Relaxed structures from a DFT study of CH3Cl adsorbed on α-cristobalite SiO2(101) with 4.9 single silanols per nm²

They can include metastable forms and reference structures, such as a clean host or a free molecule. Learned potentials proposed many of the starting structures, and made any amorphous part.

A slab (CClH19O64Si32), relaxed in r2SCAN+rVV10 with the first 40 atoms held:
117
Lattice="12.8567 0 0 -2.0524 12.6918 0 0 0 25" pbc="T T F"
H 7.08 2.814 5
H 3.353 5.987 5
H -0.375 9.16 5
H 8.755 12.333 5
H 1.73 0.184 5.474
H 10.859 3.357 5.474
H 7.132 6.53 5.474
H 3.405 9.703 5.474
O 5.86 1.102 6.332
O 2.133 4.275 6.332
O 11.262 7.448 6.332
O 7.535 10.621 6.332
Si 6.589 2.542 6.355
Si 2.862 5.715 6.355
Si -0.866 8.888 6.355
Si 8.264 12.061 6.355
Si 2.254 0.294 6.843
O 9.267 0.518 6.773
Si 11.383 3.467 6.843
O 5.539 3.691 6.773
Si 7.656 6.64 6.843
O 1.812 6.864 6.773
Si 3.929 9.813 6.843
O 10.941 10.037 6.773
O 0 2.816 6.898
O 9.129 5.989 6.898
O 5.402 9.162 6.898
O 1.675 12.335 6.898
Si 5.232 0.017 7.345
O 2.383 1.84 7.29
Si 1.505 3.19 7.345
O 11.512 5.013 7.29
Si 10.634 6.363 7.345
O 7.785 8.186 7.29
Si 6.907 9.536 7.345
O 4.058 11.358 7.29
O 7.806 2.577 7.414
O 4.078 5.75 7.414
O 0.351 8.923 7.414
O 9.48 12.096 7.414
Si 9.106 1.719 7.854
O 10.408 2.675 7.864
Si 5.378 4.891 7.853
O 6.679 5.848 7.863
Si 1.65 8.064 7.852
O 2.953 9.019 7.864
Si 10.781 11.238 7.851
O -0.776 12.196 7.864
O 5.244 0.674 8.813
O 1.519 3.831 8.825
O 10.668 7.009 8.819
O 6.899 10.167 8.835
O 5.191 4.311 9.349
O 1.448 7.485 9.346
O 10.602 10.658 9.348
O 8.929 1.152 9.359
O 9.176 5.368 10.222
Si 9.974 6.777 10.249
O 1.741 11.709 10.24
Si 4.567 0.439 10.252
O 0.048 2.198 10.262
Si 0.844 3.61 10.268
O 5.454 8.55 10.316
Si 6.249 9.959 10.298
O 3.544 1.646 10.579
O -0.166 4.826 10.594
O 8.965 7.998 10.556
O 5.26 11.187 10.647
Si 9.393 1.386 10.894
Si 5.656 4.537 10.886
Si 1.928 7.704 10.879
Si 11.076 10.882 10.881
O 7.13 3.932 11.145
O 3.388 7.07 11.117
O -0.31 10.284 11.15
O 10.856 0.766 11.178
O 9.516 2.956 11.249
O 5.772 6.104 11.245
O 2.062 9.273 11.231
O -1.677 12.452 11.239
O 5.735 0.484 11.366
Si 12.41 1.138 11.391
O 2.002 3.629 11.398
Si 8.673 4.328 11.368
O 11.121 6.797 11.39
Si 4.923 7.47 11.411
O 7.434 9.971 11.406
Si 1.243 10.655 11.376
Si 3.326 2.761 11.737
Si -0.405 5.947 11.742
Si 8.755 9.093 11.731
O 4.601 3.75 11.829
O 0.861 6.946 11.833
O 10.018 10.104 11.829
Si 4.999 12.33 11.772
O 8.339 0.62 11.854
O 8.909 5.026 12.824
O 1.489 11.323 12.84
O -0.202 1.781 12.868
O 5.058 8.073 12.906
O 2.97 2.031 13.15
O 8.479 8.346 13.146
H 0.717 1.771 13.174
H 9.815 4.983 13.162
O -0.764 5.229 13.16
H 8.728 7.418 13.224
H 2.395 11.274 13.178
O 4.595 11.703 13.207
H 3.402 1.192 13.342
H 5.938 8.25 13.258
H -0.314 4.407 13.377
H 7.977 11.753 13.451
H 5.249 11.251 13.764
H 9.06 10.729 14.442
C 8.222 11.417 14.455
Cl 6.809 10.523 15.111
H 8.411 12.261 15.11

A slab (CClH19O64Si32), relaxed in r2SCAN+rVV10 with the first 40 atoms held:
117
Lattice="12.8567 0 0 -2.0524 12.6918 0 0 0 25" pbc="T T F"
H 7.08 2.814 5
H 3.353 5.987 5
H -0.375 9.16 5
H 8.755 12.333 5
H 1.73 0.184 5.474
H 10.859 3.357 5.474
H 7.132 6.53 5.474
H 3.405 9.703 5.474
O 5.86 1.102 6.332
O 2.133 4.275 6.332
O 11.262 7.448 6.332
O 7.535 10.621 6.332
Si 6.589 2.542 6.355
Si 2.862 5.715 6.355
Si -0.866 8.888 6.355
Si 8.264 12.061 6.355
Si 2.254 0.294 6.843
O 9.267 0.518 6.773
Si 11.383 3.467 6.843
O 5.539 3.691 6.773
Si 7.656 6.64 6.843
O 1.812 6.864 6.773
Si 3.929 9.813 6.843
O 10.941 10.037 6.773
O 0 2.816 6.898
O 9.129 5.989 6.898
O 5.402 9.162 6.898
O 1.675 12.335 6.898
Si 5.232 0.017 7.345
O 2.383 1.84 7.29
Si 1.505 3.19 7.345
O 11.512 5.013 7.29
Si 10.634 6.363 7.345
O 7.785 8.186 7.29
Si 6.907 9.536 7.345
O 4.058 11.358 7.29
O 7.806 2.577 7.414
O 4.078 5.75 7.414
O 0.351 8.923 7.414
O 9.48 12.096 7.414
Si 1.647 8.065 7.847
Si 9.105 1.719 7.855
O 10.409 2.673 7.864
Si 5.376 4.892 7.854
O 6.68 5.846 7.865
O 2.954 9.015 7.866
Si 10.782 11.239 7.852
O -0.773 12.195 7.862
O 5.259 0.656 8.825
O 1.546 3.836 8.819
O 10.651 6.992 8.831
O 6.936 10.145 8.839
O 1.406 7.487 9.335
O 8.91 1.158 9.359
O 5.168 4.332 9.357
O 10.607 10.679 9.356
O 0.079 2.149 10.193
Si 0.861 3.565 10.247
O 1.801 11.639 10.232
Si 4.606 0.38 10.269
O 9.193 5.332 10.251
Si 9.99 6.745 10.28
O 5.469 8.507 10.287
Si 6.291 9.905 10.296
O 3.563 1.564 10.618
O -0.166 4.761 10.582
O 8.987 7.958 10.63
O 5.285 11.128 10.616
Si 9.389 1.361 10.895
Si 5.641 4.516 10.896
Si 1.914 7.661 10.858
Si 11.087 10.89 10.89
O 3.38 7.006 11.02
O 10.867 0.756 11.118
O 7.114 3.902 11.109
O -0.296 10.279 11.131
O 9.497 2.924 11.291
O 5.743 6.072 11.322
O 2.057 9.215 11.271
O -1.654 12.457 11.277
O 5.767 0.415 11.394
Si 12.412 1.135 11.353
O 2.013 3.569 11.384
Si 8.651 4.297 11.382
O 11.156 6.73 11.402
Si 4.898 7.449 11.37
O 7.446 9.903 11.424
Si 1.258 10.615 11.375
Si 3.332 2.703 11.745
Si -0.381 5.867 11.748
O 8.353 0.564 11.848
O 4.595 3.706 11.832
O 0.887 6.871 11.83
Si 8.798 9.081 11.793
O 10.033 10.122 11.832
Si 5.039 12.248 11.759
O -0.23 1.874 12.796
O 8.795 4.991 12.847
O 5.029 8.186 12.811
O 1.499 11.302 12.834
H 0.661 1.798 13.165
O 2.977 2.006 13.177
H -0.485 4.161 13.186
O -0.639 5.115 13.168
H 9.684 5.056 13.215
H 2.772 5.561 13.22
H 2.408 11.268 13.163
O 4.684 11.526 13.175
H 8.352 7.504 13.305
O 8.699 8.399 13.253
H 3.353 1.136 13.352
H 5.102 10.675 13.351
H 4.868 7.628 13.588
C 2.782 5.386 14.291
H 2.655 4.331 14.513
H 2.029 5.989 14.788
Cl 4.394 5.868 14.924

A slab (CClH19O64Si32), relaxed in r2SCAN+rVV10 with the first 40 atoms held:
117
Lattice="12.8567 0 0 -2.0524 12.6918 0 0 0 25" pbc="T T F"
H 7.08 2.814 5
H 3.353 5.987 5
H -0.375 9.16 5
H 8.755 12.333 5
H 1.73 0.184 5.474
H 10.859 3.357 5.474
H 7.132 6.53 5.474
H 3.405 9.703 5.474
O 5.86 1.102 6.332
O 2.133 4.275 6.332
O 11.262 7.448 6.332
O 7.535 10.621 6.332
Si 6.589 2.542 6.355
Si 2.862 5.715 6.355
Si -0.866 8.888 6.355
Si 8.264 12.061 6.355
Si 2.254 0.294 6.843
O 9.267 0.518 6.773
Si 11.383 3.467 6.843
O 5.539 3.691 6.773
Si 7.656 6.64 6.843
O 1.812 6.864 6.773
Si 3.929 9.813 6.843
O 10.941 10.037 6.773
O 0 2.816 6.898
O 9.129 5.989 6.898
O 5.402 9.162 6.898
O 1.675 12.335 6.898
Si 5.232 0.017 7.345
O 2.383 1.84 7.29
Si 1.505 3.19 7.345
O 11.512 5.013 7.29
Si 10.634 6.363 7.345
O 7.785 8.186 7.29
Si 6.907 9.536 7.345
O 4.058 11.358 7.29
O 7.806 2.577 7.414
O 4.078 5.75 7.414
O 0.351 8.923 7.414
O 9.48 12.096 7.414
Si 1.652 8.067 7.85
Si 9.104 1.718 7.853
O 10.406 2.674 7.864
Si 5.378 4.892 7.854
O 6.68 5.847 7.864
O 2.954 9.022 7.862
Si 10.779 11.237 7.851
O -0.776 12.194 7.863
O 5.263 0.669 8.818
O 1.499 3.822 8.831
O 10.653 6.992 8.83
O 6.932 10.182 8.821
O 8.903 1.137 9.347
O 10.592 10.645 9.342
O 5.184 4.325 9.357
O 1.471 7.506 9.353
Si 4.577 0.427 10.25
O 5.498 8.507 10.24
O 1.721 11.713 10.207
O 0.027 2.206 10.293
Si 0.838 3.608 10.287
O 9.184 5.343 10.257
Si 9.978 6.754 10.272
Si 6.263 9.934 10.262
O 3.566 1.639 10.581
O -0.138 4.845 10.636
O 8.969 7.974 10.597
O 5.232 11.132 10.594
Si 9.376 1.338 10.884
Si 5.656 4.527 10.894
Si 1.953 7.745 10.88
Si 11.065 10.876 10.874
O 10.841 0.713 11.123
O 7.126 3.912 11.138
O 3.417 7.127 11.136
O -0.318 10.271 11.133
O 2.08 9.314 11.244
O -1.674 12.447 11.213
O 9.499 2.905 11.255
O 5.775 6.089 11.284
O 5.728 0.426 11.386
Si 12.379 1.115 11.389
O 2.015 3.602 11.396
Si 8.674 4.284 11.382
O 11.125 6.77 11.412
Si 4.965 7.481 11.385
O 7.423 9.967 11.39
Si 1.223 10.676 11.356
Si 3.336 2.744 11.744
Si 8.744 9.102 11.741
Si 4.997 12.254 11.74
O 8.317 0.561 11.831
O 4.607 3.741 11.844
Si -0.369 5.978 11.776
O 0.884 6.997 11.833
O 10.017 10.094 11.829
O 5.204 8.174 12.843
O 1.448 11.386 12.81
O 12.554 1.708 12.888
O 8.894 4.946 12.856
H 3.28 1.059 13.215
H 0.599 1.827 13.207
O 3.032 1.99 13.158
H 9.774 4.839 13.238
O -0.66 5.332 13.235
H 6.118 8.153 13.16
O 8.387 8.385 13.161
H 2.35 11.335 13.156
O 4.642 11.527 13.155
H 5 10.645 13.303
H 8.816 7.545 13.354
H 0.094 5.008 13.74
Cl 2.586 5.551 14.19
H 4.781 4.948 14.795
H 3.64 3.586 14.974
C 3.8 4.645 15.147
H 3.665 4.903 16.193

A slab (CClH19O64Si32), relaxed in r2SCAN+rVV10 with the first 40 atoms held:
117
Lattice="12.8567 0 0 -2.0524 12.6918 0 0 0 25" pbc="T T F"
H 7.08 2.814 5
H 3.353 5.987 5
H -0.375 9.16 5
H 8.755 12.333 5
H 1.73 0.184 5.474
H 10.859 3.357 5.474
H 7.132 6.53 5.474
H 3.405 9.703 5.474
O 5.86 1.102 6.332
O 2.133 4.275 6.332
O 11.262 7.448 6.332
O 7.535 10.621 6.332
Si 6.589 2.542 6.355
Si 2.862 5.715 6.355
Si -0.866 8.888 6.355
Si 8.264 12.061 6.355
Si 2.254 0.294 6.843
O 9.267 0.518 6.773
Si 11.383 3.467 6.843
O 5.539 3.691 6.773
Si 7.656 6.64 6.843
O 1.812 6.864 6.773
Si 3.929 9.813 6.843
O 10.941 10.037 6.773
O 0 2.816 6.898
O 9.129 5.989 6.898
O 5.402 9.162 6.898
O 1.675 12.335 6.898
Si 5.232 0.017 7.345
O 2.383 1.84 7.29
Si 1.505 3.19 7.345
O 11.512 5.013 7.29
Si 10.634 6.363 7.345
O 7.785 8.186 7.29
Si 6.907 9.536 7.345
O 4.058 11.358 7.29
O 7.806 2.577 7.414
O 4.078 5.75 7.414
O 0.351 8.923 7.414
O 9.48 12.096 7.414
Si 9.101 1.718 7.851
O 10.408 2.668 7.866
Si 5.38 4.893 7.851
O 6.681 5.85 7.862
Si 1.65 8.063 7.853
O 2.952 9.02 7.864
Si 10.779 11.24 7.854
O -0.773 12.192 7.865
O 5.234 0.652 8.828
O 1.539 3.802 8.837
O 10.667 7.002 8.824
O 6.944 10.178 8.822
O 8.858 1.148 9.341
O 1.455 7.481 9.348
O 5.206 4.327 9.351
O 10.583 10.692 9.364
O 9.25 5.295 10.227
O 5.469 8.508 10.205
Si 4.588 0.414 10.285
O 0.073 2.143 10.257
Si 0.885 3.548 10.287
Si 10.01 6.725 10.265
Si 6.264 9.918 10.255
O 1.751 11.686 10.273
O 3.578 1.617 10.648
O -0.132 4.764 10.609
O 8.973 7.916 10.607
O 5.249 11.121 10.595
Si 9.372 1.319 10.866
Si 5.687 4.547 10.882
Si 1.937 7.684 10.881
Si 11.05 10.867 10.904
O 10.843 0.676 11.006
O 7.157 3.929 11.128
O 3.415 7.082 11.113
O -0.333 10.258 11.136
O 9.515 2.876 11.277
O 5.813 6.115 11.256
O 2.044 9.251 11.255
O 5.769 0.42 11.389
Si 12.356 1.109 11.364
O 2.03 3.553 11.425
Si 8.709 4.272 11.372
O 11.17 6.754 11.391
Si 4.956 7.477 11.353
O 7.42 9.908 11.389
Si 1.217 10.63 11.383
O -1.711 12.418 11.364
Si 8.739 9.043 11.745
O 8.352 0.529 11.842
Si 3.392 2.751 11.802
O 4.625 3.793 11.826
Si -0.367 5.887 11.752
O 0.897 6.893 11.837
O 10.005 10.049 11.836
Si 5.02 12.234 11.753
O 12.474 1.869 12.797
O 8.944 4.975 12.826
O 5.162 8.191 12.807
O 1.38 11.269 12.87
H 9.847 4.924 13.169
O -0.714 5.163 13.169
H 6.051 8.124 13.179
O 8.416 8.328 13.173
H 2.28 11.412 13.193
O 4.68 11.494 13.161
O 3.316 2.112 13.28
H -0.345 4.283 13.308
H 8.727 7.423 13.29
H 4.954 10.575 13.254
H 2.827 1.297 13.432
H -0.039 1.372 13.555
H -0.626 10.795 14.109
H 10.503 11.272 14.155
C -1.419 11.236 14.703
Cl 1.132 0.23 15.078
H -1.543 10.721 15.65
